Relaxed point defects in CsCdP (P63/mmc)

Each is one defect in a periodic cell, named by the atoms that it adds and removes. Nearby atoms may have rearranged, and its site needn't be the most stable one. Unless it was free, the lattice is the bulk crystal's, which may come from another functional.

One P vacancy (Cd18Cs18P17, charge +3), relaxed in r2SCAN+rVV10:
53
Lattice="0 0 11.3877 13.2293 0 0 6.6147 11.4569 0" pbc="T T T"
Cd 2.813 0.926 2.846
Cd 10.423 0.932 2.841
Cd 6.608 1.225 2.843
P 4.486 2.629 2.811
Cd 4.478 5.132 2.846
Cd 8.762 5.122 2.842
Cd 13.235 5.785 2.844
P 10.919 6.385 2.832
Cd 6.619 8.858 2.845
Cd 11.066 8.923 2.846
Cd 15.402 8.932 2.844
P 17.669 10.086 2.82
P 13.231 10.179 2.845
P 8.737 2.621 2.869
P 6.622 6.377 2.851
P 15.548 6.393 2.862
P 8.8 10.078 2.868
Cs 2.232 3.831 5.722
Cs 10.995 3.839 5.734
Cs 6.615 11.418 5.738
Cs 6.612 3.819 5.757
Cs 4.419 7.644 5.758
Cs 8.819 7.624 5.765
Cs 13.234 7.717 5.858
Cs 11.098 11.406 5.855
Cs 15.362 11.409 5.857
P 2.204 1.279 8.535
P 6.619 1.288 8.537
P 11.033 1.279 8.538
Cd 4.409 2.556 8.54
Cd 8.826 2.557 8.539
Cd 13.233 2.553 8.537
P 4.412 5.094 8.521
P 13.234 5.096 8.538
Cd 6.617 6.37 8.539
Cd 11.023 6.364 8.54
Cd 15.444 6.364 8.536
P 6.619 8.919 8.541
P 11.023 8.912 8.536
P 15.446 8.913 8.542
Cd 8.816 10.187 8.536
Cd 13.233 10.19 8.524
Cd 17.651 10.189 8.545
P 8.824 5.094 8.55
Cs 13.231 7.709 11.227
Cs 11.091 11.41 11.226
Cs 15.364 11.413 11.223
Cs 2.236 3.84 11.346
Cs 6.617 3.821 11.318
Cs 10.998 3.829 11.35
Cs 4.418 7.628 11.314
Cs 8.817 7.637 11.319
Cs 6.622 11.419 11.339

One P vacancy (Cd18Cs18P17, charge -3), loosely relaxed in r2SCAN+rVV10:
53
Lattice="0 0 11.3877 13.2293 0 0 6.6147 11.4569 0" pbc="T T T"
Cs 6.665 3.799 -0.001
Cs 15.356 3.766 0.045
Cs 8.77 7.611 0.018
Cs 13.211 7.668 0.029
Cs 4.318 0.039 0.097
Cs 8.962 0.068 0.104
Cd 11.413 1.426 2.492
P 15.468 6.34 2.62
P 4.326 2.487 2.773
Cd 4.44 5.018 2.812
Cd 6.607 8.878 2.845
Cd 11.003 8.915 2.85
Cd 15.469 8.906 2.844
P 8.795 10.193 2.796
P 13.233 10.172 2.819
Cd 6.621 1.341 2.861
P 8.898 2.481 2.948
Cd 8.806 5.004 2.882
P 6.62 6.319 2.851
P 11.014 6.32 2.875
Cd 1.804 1.468 3.002
P 17.665 10.176 2.958
Cd 13.286 5.17 3.125
Cs 8.862 0.017 5.592
Cs 4.337 0.094 5.592
Cs 11.083 3.701 5.653
Cs 6.592 3.794 5.698
Cs 2.339 3.851 5.744
Cs 8.808 7.626 5.656
Cs 17.593 7.584 5.659
Cs 13.203 7.685 5.716
Cs 19.776 11.379 5.686
P 2.206 1.27 8.492
P 11.035 1.263 8.521
Cd 4.41 2.533 8.549
Cd 8.833 2.533 8.489
Cd 13.232 2.538 8.549
P 8.821 5.097 8.494
P 13.23 5.094 8.467
Cd 6.602 6.359 8.506
Cd 11.018 6.373 8.525
P 6.609 8.908 8.483
P 11.032 8.924 8.537
Cd 8.828 10.177 8.512
Cd 17.618 10.175 8.523
Cd 15.426 6.363 8.601
P 15.42 8.914 8.556
Cd 13.227 10.222 8.569
P 6.623 1.29 8.654
P 4.407 5.09 8.667
Cs 6.715 11.353 11.336
Cs 11.02 3.946 11.356
Cs 4.438 7.657 11.385

One P vacancy (Cd18Cs18P17, charge +1), relaxed in r2SCAN+rVV10:
53
Lattice="0 0 11.3877 13.2293 0 0 6.6147 11.4569 0" pbc="T T T"
Cd 2.337 1.229 2.841
Cd 10.891 1.223 2.846
Cd 6.619 1.26 2.844
P 8.808 2.592 2.826
Cd 13.234 5.047 2.845
Cd 4.401 5.136 2.85
Cd 8.834 5.14 2.841
P 11.053 6.355 2.837
Cd 6.62 8.888 2.845
Cd 11.032 8.924 2.846
Cd 15.432 8.928 2.846
P 8.8 10.182 2.85
P 13.231 10.185 2.846
P 17.667 10.178 2.831
P 4.428 2.587 2.859
P 6.616 6.365 2.85
P 15.412 6.357 2.853
Cs 2.238 3.826 5.715
Cs 6.627 3.826 5.699
Cs 10.989 3.834 5.726
Cs 4.415 7.641 5.716
Cs 8.824 7.63 5.721
Cs 13.232 7.635 5.705
Cs 6.617 11.435 5.716
Cs 11.053 11.442 5.741
Cs 15.415 11.442 5.74
P 2.209 1.279 8.541
P 6.619 1.276 8.538
P 11.028 1.28 8.532
Cd 4.419 2.552 8.537
Cd 8.817 2.553 8.538
Cd 13.233 2.552 8.539
P 4.414 5.097 8.516
P 13.234 5.096 8.539
Cd 6.617 6.371 8.539
Cd 11.03 6.374 8.546
Cd 15.436 6.373 8.534
P 6.618 8.92 8.54
P 11.028 8.914 8.539
P 15.438 8.916 8.541
Cd 8.825 10.189 8.538
Cd 13.233 10.183 8.539
Cd 17.641 10.189 8.542
P 8.823 5.098 8.561
Cs 11.05 11.441 11.337
Cs 15.412 11.444 11.336
Cs 2.242 3.83 11.355
Cs 6.604 3.828 11.378
Cs 10.996 3.828 11.356
Cs 4.408 7.627 11.357
Cs 8.815 7.637 11.358
Cs 13.234 7.634 11.371
Cs 6.616 11.438 11.359

One P vacancy (Cd18Cs18P17, charge -1), relaxed in r2SCAN+rVV10:
53
Lattice="0 0 11.3877 13.2293 0 0 6.6147 11.4569 0" pbc="T T T"
Cs 15.378 3.755 0.013
Cs 8.792 7.609 0.004
Cs 13.229 7.656 0
Cs 17.648 7.658 0.01
Cs 6.719 11.41 0
Cs 10.989 11.439 0.045
Cs 8.894 0.046 0.058
Cd 11.227 1.418 2.518
P 4.384 2.504 2.589
Cd 4.436 5.029 2.788
P 6.615 6.35 2.846
P 15.437 6.301 2.795
Cd 11.013 8.894 2.833
P 8.812 10.192 2.846
P 13.23 10.155 2.837
Cd 6.62 1.298 2.852
Cd 8.789 5.027 2.901
Cd 13.237 5.061 2.868
P 11.024 6.3 2.87
Cd 6.609 8.9 2.859
Cd 15.458 8.89 2.873
P 17.646 10.182 2.894
Cd 2.038 1.411 3.091
P 8.843 2.509 3.092
Cs 4.366 0.041 5.646
Cs 15.485 11.448 5.629
Cs 11.057 3.737 5.675
Cs 6.538 3.809 5.701
Cs 4.44 7.589 5.687
Cs 8.812 7.639 5.684
Cs 13.241 7.66 5.694
Cs 19.743 11.454 5.675
Cs 2.29 3.932 5.756
P 2.203 1.28 8.503
P 6.618 1.281 8.535
Cd 8.821 2.54 8.512
Cd 13.228 2.551 8.538
P 8.818 5.095 8.466
P 13.232 5.101 8.53
Cd 6.615 6.37 8.539
Cd 11.024 6.379 8.505
P 6.618 8.917 8.53
P 11.032 8.923 8.531
P 15.438 8.922 8.537
Cd 8.825 10.189 8.521
Cd 13.238 10.204 8.539
Cd 17.639 10.19 8.544
P 11.03 1.279 8.564
Cd 4.412 2.541 8.575
P 4.414 5.095 8.637
Cd 15.438 6.38 8.577
Cs 10.953 3.95 11.331
Cs 6.693 3.802 11.382

One P vacancy (Cd18Cs18P17, charge +2, atomic moments summing to 0.3 μB), relaxed in r2SCAN+rVV10:
53
Lattice="0 0 11.3877 13.2293 0 0 6.6147 11.4569 0" pbc="T T T"
Cd 10.577 1.036 2.844
Cd 2.618 1.066 2.845
Cd 6.618 1.24 2.844
P 8.756 2.628 2.826
Cd 4.435 5.147 2.848
Cd 8.806 5.154 2.844
Cd 13.237 5.391 2.844
P 6.619 6.372 2.849
P 10.989 6.389 2.84
Cd 6.626 8.868 2.844
Cd 11.054 8.934 2.845
Cd 15.408 8.935 2.844
P 17.668 10.115 2.831
P 13.231 10.188 2.845
P 4.481 2.622 2.858
P 15.483 6.391 2.853
P 8.803 10.127 2.852
Cs 2.229 3.823 5.709
Cs 6.626 3.828 5.733
Cs 11 3.827 5.718
Cs 4.415 7.642 5.743
Cs 8.824 7.631 5.748
Cs 6.616 11.44 5.715
Cs 13.232 7.669 5.771
Cs 11.078 11.425 5.801
Cs 15.379 11.419 5.808
P 2.207 1.28 8.541
P 6.62 1.281 8.538
P 11.03 1.279 8.533
Cd 4.415 2.556 8.534
Cd 8.823 2.557 8.539
Cd 13.233 2.551 8.539
P 4.414 5.096 8.518
P 13.234 5.094 8.538
Cd 6.618 6.37 8.54
Cd 11.028 6.365 8.541
Cd 15.439 6.365 8.534
P 6.62 8.921 8.54
P 11.025 8.911 8.538
P 15.442 8.912 8.541
Cd 8.819 10.19 8.541
Cd 13.232 10.18 8.541
Cd 17.648 10.189 8.539
P 8.824 5.097 8.556
Cs 6.609 3.83 11.344
Cs 4.412 7.628 11.331
Cs 8.819 7.639 11.333
Cs 13.232 7.669 11.308
Cs 11.077 11.422 11.276
Cs 15.378 11.421 11.268
Cs 2.236 3.828 11.362
Cs 11.008 3.821 11.364
Cs 6.617 11.443 11.361

One Cd vacancy (Cd17Cs18P18, charge -2), relaxed in r2SCAN+rVV10:
53
Lattice="0 0 11.3877 13.2293 0 0 6.6147 11.4569 0" pbc="T T T"
Cd 2.191 1.279 2.847
Cd 6.614 1.275 2.848
Cd 11.038 1.281 2.844
P 8.826 2.54 2.841
P 13.229 2.542 2.844
Cd 4.383 5.074 2.848
Cd 8.843 5.076 2.844
Cd 13.23 5.069 2.846
P 6.612 6.356 2.847
P 11.033 6.358 2.84
Cd 6.614 8.923 2.847
Cd 11.016 8.903 2.838
P 8.816 10.188 2.849
P 13.229 10.181 2.845
P 17.642 10.189 2.843
P 4.402 2.538 2.851
P 15.425 6.359 2.852
Cd 15.443 8.905 2.852
Cs 4.407 0.002 5.701
Cs 8.82 0.001 5.694
Cs 6.615 3.807 5.724
Cs 8.825 7.637 5.723
Cs 17.633 7.637 5.721
Cs 13.228 7.653 5.694
Cs 13.242 0.182 5.885
Cs 11.221 3.718 5.915
Cs 15.242 3.706 5.925
P 2.18 1.278 8.542
P 6.625 1.287 8.539
P 11.07 1.291 8.538
Cd 4.386 2.476 8.537
Cd 8.859 2.484 8.547
P 4.394 5.089 8.542
P 8.84 5.094 8.537
P 13.229 5.122 8.536
Cd 6.615 6.362 8.534
Cd 11.089 6.409 8.546
Cd 15.375 6.406 8.538
P 6.62 8.924 8.538
P 11.028 8.934 8.544
P 15.446 8.935 8.539
Cd 8.864 10.237 8.533
Cd 13.236 10.2 8.533
Cd 17.605 10.247 8.553
Cs 15.228 3.707 11.148
Cs 13.223 0.178 11.193
Cs 11.21 3.719 11.161
Cs 8.832 0.009 11.378
Cs 6.613 3.806 11.355
Cs 8.827 7.637 11.36
Cs 13.239 7.649 11.385
Cs 17.633 7.638 11.355
Cs 11.028 11.456 11.386

One Cd vacancy (Cd17Cs18P18, charge -1, atomic moments summing to 0.5 μB), relaxed in r2SCAN+rVV10:
53
Lattice="0 0 11.3877 13.2293 0 0 6.6147 11.4569 0" pbc="T T T"
Cs 4.416 0.004 0.009
Cs 8.828 0.006 0.006
Cs 8.807 7.642 0.002
Cs 13.238 7.665 0.023
Cd 2.189 1.274 2.842
Cd 6.615 1.276 2.842
P 4.398 2.537 2.849
P 8.83 2.537 2.844
P 13.23 2.544 2.844
Cd 4.387 5.072 2.847
Cd 8.841 5.072 2.845
Cd 13.229 5.073 2.845
P 6.613 6.355 2.846
P 11.031 6.356 2.84
Cd 6.614 8.925 2.845
Cd 11.017 8.905 2.847
Cd 15.442 8.905 2.847
P 8.816 10.187 2.848
P 13.23 10.181 2.844
P 17.642 10.188 2.844
Cd 11.041 1.275 2.85
P 15.426 6.356 2.852
Cs 4.41 0.002 5.683
Cs 8.826 0.005 5.685
Cs 6.621 3.806 5.714
Cs 4.421 7.648 5.696
Cs 8.808 7.639 5.688
Cs 13.228 7.664 5.665
Cs 13.234 0.171 5.864
Cs 11.185 3.727 5.86
Cs 15.285 3.726 5.856
P 2.204 1.26 8.544
P 6.621 1.277 8.54
P 11.069 1.288 8.536
Cd 4.386 2.469 8.541
Cd 8.861 2.457 8.537
P 4.423 5.073 8.542
P 8.807 5.07 8.537
P 13.228 5.263 8.539
Cd 6.616 6.375 8.54
Cd 10.984 6.384 8.54
Cd 15.466 6.385 8.54
P 6.611 8.928 8.538
P 11.039 8.925 8.54
P 15.432 8.926 8.54
Cd 8.843 10.196 8.541
Cd 13.235 10.194 8.544
Cd 17.607 10.229 8.535
Cs 13.227 0.169 11.217
Cs 11.174 3.729 11.221
Cs 15.271 3.724 11.217
Cs 6.617 3.805 11.367
Cs 4.42 7.644 11.385

One interstitial P atom (Cd18Cs18P19, charge +1, atomic moments summing to 0.9 μB), loosely relaxed in r2SCAN+rVV10:
55
Lattice="0 0 11.3877 13.2293 0 0 6.6147 11.4569 0" pbc="T T T"
P 13.098 2.095 1.916
Cd 10.802 1.112 2.731
P 15.499 6.397 2.734
Cd 2.31 1.203 2.826
Cd 6.591 1.241 2.845
P 4.419 2.562 2.826
Cd 4.437 5.089 2.83
Cd 8.816 5.082 2.838
P 6.63 6.347 2.831
P 10.991 6.379 2.752
P 8.78 2.548 2.879
Cd 6.622 8.873 2.859
Cd 11.021 8.919 2.859
Cd 15.401 8.923 2.856
P 17.638 10.105 2.938
P 8.799 10.155 2.896
P 13.214 10.175 2.886
Cd 13.253 5.373 2.963
P 13.46 2.874 3.806
Cs 4.393 0.037 5.731
Cs 8.801 0.011 5.734
Cs 6.61 3.815 5.736
Cs 4.394 7.596 5.709
Cs 8.837 7.609 5.702
Cs 6.588 11.406 5.738
Cs 10.846 3.876 5.813
Cs 13.234 7.683 5.775
Cs 2.515 3.972 5.913
P 6.614 8.895 8.368
Cd 13.23 2.548 8.548
P 13.235 5.103 8.52
Cd 6.618 6.366 8.543
Cd 11.031 6.378 8.535
P 11.024 8.917 8.512
P 15.421 8.924 8.516
Cd 8.827 10.181 8.471
Cd 13.214 10.207 8.527
Cd 17.624 10.175 8.475
P 2.205 1.273 8.576
P 6.611 1.288 8.557
P 11.024 1.268 8.589
Cd 4.411 2.55 8.613
Cd 8.819 2.543 8.566
P 8.814 5.101 8.554
Cd 15.436 6.388 8.593
P 4.424 5.109 8.692
Cs 6.606 11.074 11.167
Cs 10.923 3.921 11.285
Cs 15.452 3.884 11.348
Cs 8.823 7.64 11.349
Cs 13.217 7.673 11.343
Cs 15.391 11.414 11.313
Cs 6.636 3.808 11.378
Cs 4.426 7.662 11.361
Cs 10.991 11.432 11.359

One interstitial P atom (Cd18Cs18P19, charge +3), relaxed in r2SCAN+rVV10:
55
Lattice="0 0 11.3877 13.2293 0 0 6.6147 11.4569 0" pbc="T T T"
Cd 6.614 1.223 2.838
Cd 2.503 1.445 2.842
Cd 10.741 1.463 2.838
P 13.233 2.249 2.842
P 8.662 2.631 2.798
Cd 4.373 5.114 2.842
Cd 8.861 5.11 2.837
Cd 13.222 5.182 2.837
P 6.616 6.185 2.83
P 15.446 6.345 2.817
P 11.01 6.356 2.842
Cd 6.624 8.566 2.838
Cd 15.304 8.833 2.835
Cd 11.094 8.853 2.835
P 13.213 10.201 2.814
P 8.553 10.326 2.841
P 17.921 10.334 2.832
P 6.61 11.446 2.842
P 4.57 2.637 2.915
Cs 11.029 3.836 5.744
Cs 15.431 3.829 5.747
Cs 4.41 7.628 5.742
Cs 15.427 11.452 5.738
Cs 6.636 3.823 5.756
Cs 8.822 7.622 5.754
Cs 13.224 7.636 5.781
Cs 11.033 11.454 5.76
Cs 0.051 0.003 6.091
P 6.621 1.279 8.533
P 11.018 1.289 8.489
Cd 4.424 2.559 8.535
Cd 8.817 2.556 8.531
Cd 13.236 2.606 8.535
P 4.411 5.101 8.515
P 13.234 5.122 8.529
Cd 6.618 6.363 8.534
Cd 11.02 6.369 8.535
Cd 15.446 6.37 8.526
P 6.62 8.903 8.526
P 11.046 8.911 8.526
P 15.421 8.91 8.523
Cd 8.868 10.168 8.549
Cd 13.234 10.205 8.523
Cd 17.6 10.167 8.511
P 2.224 1.292 8.582
P 8.826 5.1 8.551
Cs 19.803 11.447 10.974
Cs 6.6 3.816 11.314
Cs 11.028 3.826 11.315
Cs 15.431 3.835 11.326
Cs 4.408 7.626 11.308
Cs 8.818 7.625 11.318
Cs 13.22 7.634 11.28
Cs 11.033 11.454 11.324
Cs 15.436 11.455 11.31

One interstitial P atom (Cd18Cs18P19, charge -1), loosely relaxed in r2SCAN+rVV10:
55
Lattice="0 0 11.3877 13.2293 0 0 6.6147 11.4569 0" pbc="T T T"
Cs 4.334 0.048 0.046
Cs 8.899 0.037 0.048
Cs 6.619 3.826 0.001
Cs 8.831 7.646 0.001
Cs 13.226 7.56 0.036
P 13.236 2.521 1.707
Cd 2.116 1.33 2.833
Cd 11.119 1.323 2.837
Cd 4.413 5.086 2.843
Cd 8.824 5.085 2.845
P 11.027 6.344 2.845
P 15.439 6.348 2.815
P 6.618 6.357 2.838
Cd 6.62 8.899 2.847
Cd 15.447 8.902 2.843
P 13.23 10.175 2.847
Cd 6.618 1.275 2.853
P 4.407 2.547 2.859
P 8.831 2.546 2.853
Cd 13.236 4.99 2.873
Cd 11.015 8.901 2.851
P 8.805 10.189 2.854
P 17.658 10.186 2.866
P 13.23 2.564 3.983
Cs 4.334 0.049 5.647
Cs 8.895 0.049 5.648
Cs 6.623 3.829 5.696
Cs 4.411 7.632 5.692
Cs 8.834 7.64 5.694
Cs 13.238 7.555 5.652
Cs 2.427 3.949 5.806
Cs 10.801 3.948 5.81
Cs 6.616 11.211 5.805
P 6.619 1.276 8.547
P 11.026 1.275 8.548
Cd 4.423 2.545 8.542
Cd 8.816 2.542 8.548
Cd 13.233 2.549 8.548
P 4.438 5.112 8.533
P 13.234 5.103 8.542
Cd 6.623 6.378 8.538
Cd 11.033 6.383 8.547
Cd 15.435 6.382 8.541
P 6.62 8.898 8.52
P 11.036 8.92 8.527
P 15.432 8.919 8.537
Cd 8.839 10.189 8.533
Cd 13.233 10.195 8.543
Cd 17.627 10.187 8.53
P 2.214 1.276 8.551
P 8.805 5.109 8.563
Cs 2.429 3.944 11.276
Cs 10.811 3.944 11.278
Cs 6.619 11.183 11.278
Cs 4.414 7.646 11.386

One interstitial P atom (Cd18Cs18P19, charge -3), loosely relaxed in r2SCAN+rVV10:
55
Lattice="0 0 11.3877 13.2293 0 0 6.6147 11.4569 0" pbc="T T T"
Cs 17.633 7.643 0.048
Cs 13.248 7.651 0.044
Cs 15.432 4.319 0.124
Cs 11.458 11.196 0.123
Cs 19.423 11.201 0.131
Cs 15.433 11.448 0.057
Cd 2.203 1.276 2.126
Cd 6.595 1.299 2.877
Cd 11.029 1.304 2.881
P 4.39 2.534 2.905
P 8.811 2.537 2.897
P 13.233 2.538 2.868
Cd 4.43 5.058 2.888
Cd 8.815 5.074 2.926
Cd 13.198 5.062 2.885
P 6.614 6.345 2.911
P 11.015 6.349 2.932
Cd 6.651 8.879 2.885
Cd 10.983 8.883 2.871
Cd 15.433 8.903 2.929
P 8.816 10.175 2.851
P 15.43 6.39 2.965
P 13.25 10.156 2.952
P 17.61 10.159 2.957
Cs 15.418 3.997 5.592
Cs 11.163 11.348 5.579
Cs 19.709 11.366 5.559
Cs 8.824 0.045 5.739
Cs 4.452 7.627 5.75
Cs 13.202 7.625 5.75
Cs 6.417 3.703 5.896
Cs 11.214 3.714 5.895
Cs 8.829 7.824 5.877
P 2.214 1.274 7.187
P 8.822 5.098 8.544
Cd 15.44 6.38 8.545
P 15.445 8.937 8.517
Cd 13.222 10.208 8.528
Cd 17.667 10.21 8.542
P 6.553 1.297 8.623
P 11.097 1.3 8.636
Cd 8.823 2.503 8.61
P 4.381 5.049 8.62
P 13.266 5.051 8.639
Cd 6.576 6.393 8.597
Cd 11.07 6.393 8.608
P 6.668 8.969 8.629
P 10.99 8.968 8.625
Cd 4.003 2.319 8.749
Cd 13.633 2.319 8.744
Cd 8.821 10.631 8.737
P 2.201 1.276 10.583
Cs 6.48 3.745 11.35
Cs 11.141 3.755 11.357
Cs 8.819 7.74 11.358

One interstitial Cs atom (Cd18Cs19P18, charge +1), relaxed in r2SCAN+rVV10:
55
Lattice="0 0 11.3877 13.2293 0 0 6.6147 11.4569 0" pbc="T T T"
Cs 8.8 0.05 0.032
Cs 4.463 7.594 0.035
Cs 8.826 7.606 0.005
Cs 13.172 7.608 0.037
Cs 15.459 4.614 0.106
Cs 19.106 11.049 0.084
Cs 11.706 11.107 0.073
P 4.385 2.533 2.645
P 13.248 2.529 2.672
P 8.816 10.198 2.695
P 8.817 2.543 2.821
Cd 6.611 1.29 2.899
Cd 11.021 1.286 2.907
Cd 4.429 5.079 2.918
Cd 8.822 5.086 2.872
Cd 13.212 5.077 2.913
P 6.619 6.357 2.895
P 11.023 6.359 2.925
Cd 6.626 8.894 2.91
Cd 11.008 8.897 2.91
Cd 15.431 8.902 2.926
P 15.433 6.378 3.033
P 13.245 10.169 2.993
P 17.616 10.166 3.025
Cd 2.209 1.269 3.085
Cs 8.818 0.037 5.721
Cs 6.606 3.807 5.708
Cs 11.034 3.809 5.71
Cs 15.433 3.936 5.672
Cs 4.44 7.628 5.738
Cs 13.213 7.633 5.738
Cs 8.818 7.654 5.718
Cs 11.133 11.375 5.669
Cs 19.744 11.391 5.669
P 2.211 1.271 7.904
P 6.617 1.28 8.541
Cd 4.388 2.535 8.465
Cd 13.259 2.539 8.467
Cd 8.828 2.555 8.548
P 8.824 5.098 8.488
Cd 15.441 6.393 8.486
Cd 8.827 10.211 8.486
Cd 13.256 10.181 8.481
Cd 17.62 10.178 8.475
P 11.038 1.277 8.572
P 4.412 5.091 8.568
P 13.244 5.09 8.609
Cd 6.623 6.372 8.55
Cd 11.027 6.367 8.557
P 6.622 8.927 8.635
P 11.03 8.924 8.625
P 15.439 8.916 8.693
Cs 2.149 1.26 11.234
Cs 6.642 3.839 11.37
Cs 11.007 3.839 11.38

One interstitial Cd atom (Cd19Cs18P18, charge +2), loosely relaxed in r2SCAN+rVV10:
55
Lattice="0 0 11.3877 13.2293 0 0 6.6147 11.4569 0" pbc="T T T"
Cd 13.227 0 2.64
Cd 6.614 1.244 2.836
P 4.507 2.599 2.848
P 8.722 2.597 2.827
Cd 4.389 5.104 2.833
Cd 8.841 5.104 2.831
Cd 13.229 5.172 2.813
P 6.614 6.261 2.824
P 15.443 6.35 2.809
P 11.015 6.351 2.803
Cd 11.115 8.852 2.815
Cd 15.339 8.85 2.818
P 13.228 10.197 2.833
Cd 2.409 1.379 2.905
Cd 10.817 1.374 2.906
Cd 6.62 8.685 2.896
P 8.839 10.173 2.925
P 17.615 10.168 2.924
P 13.229 2.545 2.95
Cs 4.462 -0.001 5.736
Cs 8.768 0.001 5.732
Cs 6.619 3.823 5.726
Cs 11.003 3.868 5.729
Cs 15.457 3.869 5.734
Cs 8.855 7.598 5.732
Cs 17.609 7.599 5.73
Cs 13.229 7.627 5.757
Cs 6.623 11.451 5.992
P 2.219 1.289 8.492
P 11.017 1.289 8.479
Cd 4.42 2.56 8.529
Cd 8.817 2.56 8.529
Cd 13.233 2.621 8.49
P 13.234 5.127 8.54
Cd 6.617 6.372 8.536
Cd 11.009 6.36 8.54
Cd 15.456 6.362 8.538
P 6.619 8.912 8.488
P 11.053 8.904 8.532
P 15.41 8.905 8.529
Cd 8.884 10.162 8.487
Cd 17.579 10.16 8.482
P 6.619 1.286 8.557
P 4.418 5.099 8.553
P 8.817 5.1 8.555
Cd 13.231 10.213 8.555
Cs 19.834 11.451 10.863
Cs 4.405 0.006 11.343
Cs 8.824 0.003 11.339
Cs 2.209 3.803 11.349
Cs 6.614 3.825 11.336
Cs 11.026 3.803 11.347
Cs 4.419 7.648 11.343
Cs 8.815 7.643 11.344
Cs 13.23 7.638 11.292

One interstitial Cd atom (Cd19Cs18P18, charge +1, atomic moments summing to 0.4 μB), relaxed in r2SCAN+rVV10:
55
Lattice="0 0 11.3877 13.2293 0 0 6.6147 11.4569 0" pbc="T T T"
Cs 8.793 7.736 0.002
Cd 6.586 11.395 2.288
P 15.438 6.36 2.721
P 13.235 10.185 2.68
Cd 6.613 1.239 2.804
P 8.752 2.576 2.833
Cd 4.379 5.095 2.809
Cd 8.849 5.103 2.82
P 6.611 6.278 2.769
P 11.027 6.358 2.772
P 4.472 2.572 2.88
Cd 13.236 5.14 2.856
Cd 11.081 8.887 2.874
Cd 15.396 8.889 2.877
Cd 2.345 1.336 2.985
Cd 10.868 1.333 2.991
P 13.228 2.547 3.022
Cd 6.597 8.72 3.01
P 8.849 10.154 3.159
P 17.59 10.149 3.307
Cs 4.542 0.02 5.738
Cs 8.658 0.041 5.747
Cs 6.623 3.832 5.722
Cs 2.267 3.903 5.724
Cs 10.974 3.897 5.718
Cs 4.367 7.486 5.746
Cs 8.86 7.532 5.731
Cs 13.237 7.639 5.735
Cs 0.018 0.013 5.854
P 11.001 1.303 8.348
P 2.24 1.305 8.354
Cd 13.233 2.64 8.372
P 6.618 8.901 8.384
Cd 8.893 10.159 8.389
Cd 17.57 10.158 8.374
Cd 4.429 2.565 8.547
Cd 8.812 2.566 8.545
P 13.233 5.135 8.534
P 11.056 8.904 8.526
P 15.408 8.903 8.522
P 4.418 5.102 8.647
P 8.819 5.103 8.637
Cd 6.62 6.37 8.552
Cd 11.009 6.365 8.573
Cd 15.455 6.364 8.582
Cd 13.231 10.209 8.582
P 6.62 1.282 8.665
Cs 13.233 0.043 10.569
Cs 4.32 -0.001 11.372
Cs 2.166 3.752 11.376
Cs 6.615 3.816 11.372
Cs 11.068 3.758 11.381
Cs 13.233 7.633 11.356
Cs 17.678 7.74 11.378
Cs 15.537 11.45 11.371

P in place of one Cs atom (Cd18Cs17P19, charge +2), relaxed in r2SCAN+rVV10:
54
Lattice="0 0 11.3877 13.2293 0 0 6.6147 11.4569 0" pbc="T T T"
P 19.052 10.945 1.448
P 13.092 1.426 2.091
Cd 2.371 1.049 2.708
Cd 15.456 8.904 2.704
P 13.295 10.153 2.745
Cd 6.518 1.204 2.798
P 4.366 2.523 2.775
P 8.628 2.6 2.816
Cd 4.471 5.028 2.79
Cd 8.74 5.102 2.808
Cd 13.269 5.744 2.805
P 10.945 6.308 2.752
P 15.581 6.389 2.831
Cd 11.166 8.83 2.85
P 6.59 6.376 2.922
Cd 6.818 8.85 2.88
Cd 10.764 1.501 3.039
P 17.662 10.263 2.995
P 8.998 10.045 3.115
Cs 0.07 0.011 5.683
Cs 6.602 3.812 5.736
Cs 15.418 3.868 5.676
Cs 11.031 4.005 5.773
Cs 8.913 7.564 5.789
Cs 17.607 7.635 5.754
Cs 11.111 11.436 5.76
Cs 15.331 11.414 5.773
Cs 13.275 7.762 5.884
P 11.02 1.336 8.184
P 2.237 1.321 8.309
P 6.64 8.921 8.29
Cd 13.239 2.507 8.516
Cd 4.414 2.583 8.506
Cd 8.841 2.594 8.5
P 4.426 5.129 8.521
P 13.254 5.114 8.545
Cd 6.638 6.386 8.515
Cd 8.774 10.249 8.511
Cd 17.742 10.273 8.517
P 6.636 1.328 8.557
Cd 11.048 6.413 8.618
Cd 15.461 6.402 8.585
P 11.033 8.973 8.561
P 15.497 8.978 8.599
Cd 13.267 10.24 8.611
P 8.846 5.133 8.678
Cs 13.251 7.725 11.222
Cs 9.031 0.109 11.272
Cs 11.116 3.724 11.315
Cs 15.342 3.714 11.322
Cs 6.587 3.829 11.3
Cs 4.569 7.778 11.284
Cs 8.741 7.829 11.303
Cs 10.931 11.452 11.252

P in place of one Cs atom (Cd18Cs17P19, charge -2), loosely relaxed in r2SCAN+rVV10:
54
Lattice="0 0 11.3877 13.2293 0 0 6.6147 11.4569 0" pbc="T T T"
Cs 4.161 -0.001 0.042
Cs 9.047 -0.001 0.042
Cs 4.391 7.605 0.022
Cs 13.222 7.673 0.071
Cd 6.613 9 2.718
Cd 6.61 1.265 2.819
P 4.384 2.536 2.825
P 8.832 2.538 2.814
Cd 4.419 5.091 2.834
Cd 8.801 5.095 2.83
P 11.018 6.372 2.835
Cd 2.148 1.242 2.897
Cd 11.072 1.24 2.881
Cd 13.224 5.106 2.86
P 6.61 6.395 2.883
P 15.431 6.37 2.858
Cd 11.005 8.917 2.874
Cd 15.436 8.918 2.885
P 13.221 10.182 2.865
P 13.223 2.576 2.977
P 8.834 10.177 3.086
P 17.613 10.175 3.082
Cs 6.602 3.762 5.669
Cs 11.006 3.921 5.687
Cs 15.425 3.943 5.697
Cs 8.822 7.655 5.727
Cs 17.634 7.653 5.721
Cs 19.826 11.44 5.729
Cs 13.219 7.677 5.755
Cs 11.031 11.4 5.777
Cs 15.435 11.415 5.776
P 2.22 1.392 8.163
P 10.994 1.4 8.232
P 6.613 8.855 8.22
Cd 4.407 2.564 8.531
Cd 8.798 2.568 8.531
Cd 13.226 2.565 8.515
P 8.82 5.1 8.533
Cd 6.602 6.308 8.513
P 4.389 5.099 8.574
P 13.223 5.153 8.646
Cd 11.011 6.431 8.613
Cd 15.433 6.438 8.623
P 10.965 8.983 8.638
P 15.487 8.986 8.617
P 6.606 1.289 8.652
Cd 13.225 10.187 8.671
Cd 8.719 10.37 8.762
Cd 17.726 10.37 8.78
P 6.602 9.871 10.289
Cs 2.127 3.677 11.384
Cs 11.088 3.675 11.38
Cs 6.608 3.821 11.382
Cs 8.812 7.585 11.386
